Relaxed point defects in ZrIn (P4/mmm)

Each is one defect in a periodic cell, named by the atoms that it adds and removes. Nearby atoms may have rearranged, and its site needn't be the most stable one. Unless it was free, the lattice is the bulk crystal's, which may come from another functional.

One Zr vacancy (In27Zr26), relaxed in r2SCAN:
53
Lattice="9.4391 0 0 0 9.4391 0 0 0 13.296" pbc="T T T"
Zr 3.069 0 0
Zr 6.37 0 0
Zr 0 3.069 0
Zr 3.125 3.125 0
Zr 6.314 3.125 0
Zr 3.125 6.314 0
Zr 6.314 6.314 0
Zr 0 6.37 0
In 1.543 1.543 2.193
In 7.896 1.543 2.193
In 4.72 1.563 2.2
In 1.563 4.72 2.2
In 4.72 4.72 2.202
In 7.876 4.72 2.2
In 1.543 7.896 2.193
In 4.72 7.876 2.2
In 7.896 7.896 2.193
Zr 3.137 0 4.409
Zr 6.302 0 4.409
Zr 0 3.137 4.409
Zr 3.152 3.152 4.417
Zr 6.288 3.152 4.417
Zr 0 6.302 4.409
Zr 3.152 6.288 4.417
Zr 6.288 6.288 4.417
Zr 0 0 4.51
In 1.593 1.593 6.648
In 4.72 1.568 6.648
In 7.846 1.593 6.648
In 1.568 4.72 6.648
In 4.72 4.72 6.648
In 7.871 4.72 6.648
In 1.593 7.846 6.648
In 7.846 7.846 6.648
In 4.72 7.871 6.648
Zr 0 0 8.786
Zr 3.137 0 8.887
Zr 6.302 0 8.887
Zr 0 3.137 8.887
Zr 3.152 3.152 8.879
Zr 6.288 3.152 8.879
Zr 0 6.302 8.887
Zr 3.152 6.288 8.879
Zr 6.288 6.288 8.879
In 1.543 1.543 11.103
In 7.896 1.543 11.103
In 4.72 1.563 11.096
In 1.563 4.72 11.096
In 4.72 4.72 11.094
In 7.876 4.72 11.096
In 1.543 7.896 11.103
In 4.72 7.876 11.096
In 7.896 7.896 11.103

One In vacancy (In26Zr27), relaxed in r2SCAN:
53
Lattice="9.4391 0 0 0 9.4391 0 0 0 13.296" pbc="T T T"
Zr 3.152 3.152 0.04
Zr 9.433 3.152 0.04
Zr 3.152 9.433 0.04
Zr 9.433 9.433 0.04
In 4.71 1.573 2.216
In 7.875 1.573 2.216
In 1.573 4.71 2.216
In 4.733 4.733 2.216
In 7.853 4.733 2.216
In 1.573 7.875 2.216
In 4.733 7.853 2.216
In 7.853 7.853 2.216
Zr 3.152 3.152 4.392
Zr 6.293 3.153 4.442
Zr 9.433 3.152 4.392
Zr 3.153 6.293 4.442
Zr 6.293 6.293 4.445
Zr 9.433 6.293 4.442
Zr 3.152 9.433 4.392
Zr 6.293 9.433 4.442
Zr 9.433 9.433 4.392
In 1.573 1.573 6.602
In 4.712 1.573 6.639
In 7.874 1.573 6.639
In 1.573 4.712 6.639
In 4.713 4.713 6.65
In 7.872 4.713 6.65
In 1.573 7.874 6.639
In 4.713 7.872 6.65
In 7.872 7.872 6.65
Zr 0.01 0.01 8.864
Zr 3.136 0.01 8.864
Zr 6.293 0 8.864
Zr 0.01 3.136 8.864
Zr 3.136 3.136 8.864
Zr 6.293 3.146 8.864
Zr 0 6.293 8.864
Zr 3.146 6.293 8.864
Zr 6.293 6.293 8.864
In 1.573 1.573 11.126
In 4.712 1.573 11.089
In 7.874 1.573 11.089
In 1.573 4.712 11.089
In 4.713 4.713 11.078
In 7.872 4.713 11.078
In 1.573 7.874 11.089
In 4.713 7.872 11.078
In 7.872 7.872 11.078
Zr 6.293 3.153 13.286
Zr 3.153 6.293 13.286
Zr 6.293 6.293 13.283
Zr 9.433 6.293 13.286
Zr 6.293 9.433 13.286
